Relaxed structures from a DFT study of atomic Al adsorbed on Mo(321) precovered with 5.4 Al per nm²

They can include metastable forms and reference structures, such as a clean host or a free molecule. Learned potentials proposed many of the starting structures, and made any amorphous part.

A slab (Al6Mo66), relaxed in rev-vdW-DF2 with the first 30 atoms held:
72
Lattice="9.9571 0 0 -1.9914 11.1768 0 0 0 25" pbc="T T F"
Mo 0 0 6
Mo 7.966 1.863 6
Mo 5.974 3.726 6
Mo 3.983 5.588 6
Mo 1.991 7.451 6
Mo 0 9.314 6
Mo 2.987 0.532 6.841
Mo 0.996 2.395 6.841
Mo 8.961 4.258 6.841
Mo 6.97 6.121 6.841
Mo 4.978 7.983 6.841
Mo 2.987 9.846 6.841
Mo 5.974 1.065 7.683
Mo 3.983 2.927 7.683
Mo 1.991 4.79 7.683
Mo 0 6.653 7.683
Mo 7.966 8.516 7.683
Mo 5.974 10.379 7.683
Mo 8.961 1.597 8.525
Mo 6.97 3.46 8.525
Mo 4.978 5.322 8.525
Mo 2.987 7.185 8.525
Mo 0.996 9.048 8.525
Mo -0.996 10.911 8.525
Mo 3.983 0.266 9.366
Mo 1.991 2.129 9.366
Mo 0 3.992 9.366
Mo 7.966 5.854 9.366
Mo 5.974 7.717 9.366
Mo 3.983 9.58 9.366
Mo 6.975 0.799 10.196
Mo 4.984 2.661 10.196
Mo 2.992 4.524 10.196
Mo 1.001 6.388 10.196
Mo -0.991 8.251 10.196
Mo 6.975 10.113 10.195
Mo 0.05 1.325 11.064
Mo 8.016 3.189 11.065
Mo 6.025 5.051 11.065
Mo 4.033 6.914 11.065
Mo 2.042 8.777 11.065
Mo 0.05 10.64 11.065
Mo 3.028 1.824 11.911
Mo 1.036 3.687 11.911
Mo -0.955 5.55 11.91
Mo 7.011 7.413 11.911
Mo 5.02 9.276 11.911
Mo 3.028 11.138 11.911
Mo 7.948 0.551 12.674
Mo 5.956 2.413 12.674
Mo 3.965 4.276 12.674
Mo 1.973 6.139 12.674
Mo -0.018 8.002 12.675
Mo 7.948 9.865 12.675
Mo 1.037 1.042 13.604
Mo 9.002 2.905 13.604
Mo 7.01 4.768 13.604
Mo 5.019 6.63 13.604
Mo 3.028 8.493 13.605
Mo 1.037 10.355 13.605
Mo 4.057 1.615 14.295
Mo 2.067 3.476 14.295
Mo 0.074 5.34 14.294
Mo 8.041 7.202 14.294
Mo 6.048 9.066 14.294
Mo 4.059 10.928 14.295
Al 8.792 0.457 15.188
Al 6.8 2.319 15.188
Al 4.808 4.182 15.188
Al 2.816 6.044 15.188
Al 0.826 7.907 15.189
Al -1.165 9.77 15.189

A slab (Al6Mo66), relaxed in rev-vdW-DF2 with the first 30 atoms held:
72
Lattice="9.9571 0 0 -1.9914 11.1768 0 0 0 25" pbc="T T F"
Mo 0 0 6
Mo 7.966 1.863 6
Mo 5.974 3.726 6
Mo 3.983 5.588 6
Mo 1.991 7.451 6
Mo 0 9.314 6
Mo 2.987 0.532 6.841
Mo 0.996 2.395 6.841
Mo 8.961 4.258 6.841
Mo 6.97 6.121 6.841
Mo 4.978 7.983 6.841
Mo 2.987 9.846 6.841
Mo 5.974 1.065 7.683
Mo 3.983 2.927 7.683
Mo 1.991 4.79 7.683
Mo 0 6.653 7.683
Mo 7.966 8.516 7.683
Mo 5.974 10.379 7.683
Mo 8.961 1.597 8.525
Mo 6.97 3.46 8.525
Mo 4.978 5.322 8.525
Mo 2.987 7.185 8.525
Mo 0.996 9.048 8.525
Mo -0.996 10.911 8.525
Mo 3.983 0.266 9.366
Mo 1.991 2.129 9.366
Mo 0 3.992 9.366
Mo 7.966 5.854 9.366
Mo 5.974 7.717 9.366
Mo 3.983 9.58 9.366
Mo 6.982 0.791 10.217
Mo 4.986 2.659 10.196
Mo 2.993 4.52 10.201
Mo 1 6.392 10.195
Mo -0.991 8.252 10.198
Mo 6.973 10.121 10.203
Mo 0.037 1.32 11.068
Mo 8.012 3.184 11.071
Mo 6.018 5.065 11.062
Mo 4.03 6.915 11.058
Mo 2.04 8.774 11.06
Mo 0.051 10.633 11.052
Mo 3.007 1.83 11.905
Mo 1.028 3.704 11.883
Mo -0.958 5.567 11.902
Mo 7.005 7.427 11.909
Mo 5.014 9.287 11.914
Mo 3.029 11.144 11.928
Mo 5.962 2.43 12.648
Mo 3.953 4.278 12.668
Mo 1.969 6.118 12.687
Mo -0.024 8.004 12.681
Mo 7.944 9.863 12.674
Mo 7.972 0.552 12.813
Mo 0.997 1.055 13.513
Mo 9.003 2.958 13.539
Mo 7.01 4.793 13.589
Mo 5.01 6.639 13.599
Mo 2.999 8.461 13.586
Mo 1.051 10.347 13.595
Mo 4.116 1.634 14.345
Mo 0.073 5.32 14.294
Mo 8.032 7.221 14.297
Mo 5.982 9.057 14.272
Mo 3.994 10.894 14.289
Mo 2.079 3.425 14.354
Al 6.885 2.224 15.102
Al 4.857 4.162 15.16
Al 2.823 5.996 15.189
Al 0.821 7.877 15.186
Al -1.211 9.767 15.171
Al 2.179 0.838 15.845

A slab (Al7Mo66), relaxed in rev-vdW-DF2 with the first 30 atoms held:
73
Lattice="9.9571 0 0 -1.9914 11.1768 0 0 0 22.5" pbc="T T F"
Mo 0 0 6
Mo 7.966 1.863 6
Mo 5.974 3.726 6
Mo 3.983 5.588 6
Mo 1.991 7.451 6
Mo 0 9.314 6
Mo 2.987 0.532 6.841
Mo 0.996 2.395 6.841
Mo 8.961 4.258 6.841
Mo 6.97 6.121 6.841
Mo 4.978 7.983 6.841
Mo 2.987 9.846 6.841
Mo 5.974 1.065 7.683
Mo 3.983 2.927 7.683
Mo 1.991 4.79 7.683
Mo 0 6.653 7.683
Mo 7.966 8.516 7.683
Mo 5.974 10.379 7.683
Mo 8.961 1.597 8.525
Mo 6.97 3.46 8.525
Mo 4.978 5.322 8.525
Mo 2.987 7.185 8.525
Mo 0.996 9.048 8.525
Mo -0.996 10.911 8.525
Mo 3.983 0.266 9.366
Mo 1.991 2.129 9.366
Mo 0 3.992 9.366
Mo 7.966 5.854 9.366
Mo 5.974 7.717 9.366
Mo 3.983 9.58 9.366
Mo 6.977 0.799 10.202
Mo 4.982 2.658 10.191
Mo 2.989 4.521 10.197
Mo 0.996 6.388 10.196
Mo -0.993 8.25 10.2
Mo 6.975 10.12 10.198
Mo 0.051 1.327 11.075
Mo 8.019 3.181 11.056
Mo 6.024 5.048 11.056
Mo 4.03 6.913 11.065
Mo 2.037 8.782 11.064
Mo 0.048 10.641 11.066
Mo 3.026 1.826 11.914
Mo 1.027 3.692 11.921
Mo -0.956 5.552 11.907
Mo 7.004 7.424 11.891
Mo 5.018 9.276 11.904
Mo 3.024 11.142 11.911
Mo 7.943 0.545 12.686
Mo 5.956 2.405 12.686
Mo 3.958 4.269 12.677
Mo 1.982 6.142 12.657
Mo -0.029 8 12.678
Mo 7.944 9.846 12.684
Mo 6.963 4.78 13.512
Mo 1.043 1.037 13.611
Mo 9.02 2.897 13.635
Mo 5.003 6.651 13.589
Mo 3.02 8.507 13.594
Mo 1.031 10.354 13.601
Mo 4.054 1.609 14.304
Mo 2.067 3.465 14.315
Mo 0.109 5.352 14.344
Mo 6.05 9.018 14.301
Mo 4.052 10.9 14.293
Mo 8.039 7.171 14.354
Al 8.812 0.396 15.181
Al 6.778 2.235 15.207
Al 4.827 4.158 15.19
Al 2.826 6.036 15.177
Al 0.839 7.908 15.183
Al -1.155 9.734 15.188
Al 8.135 4.537 15.855
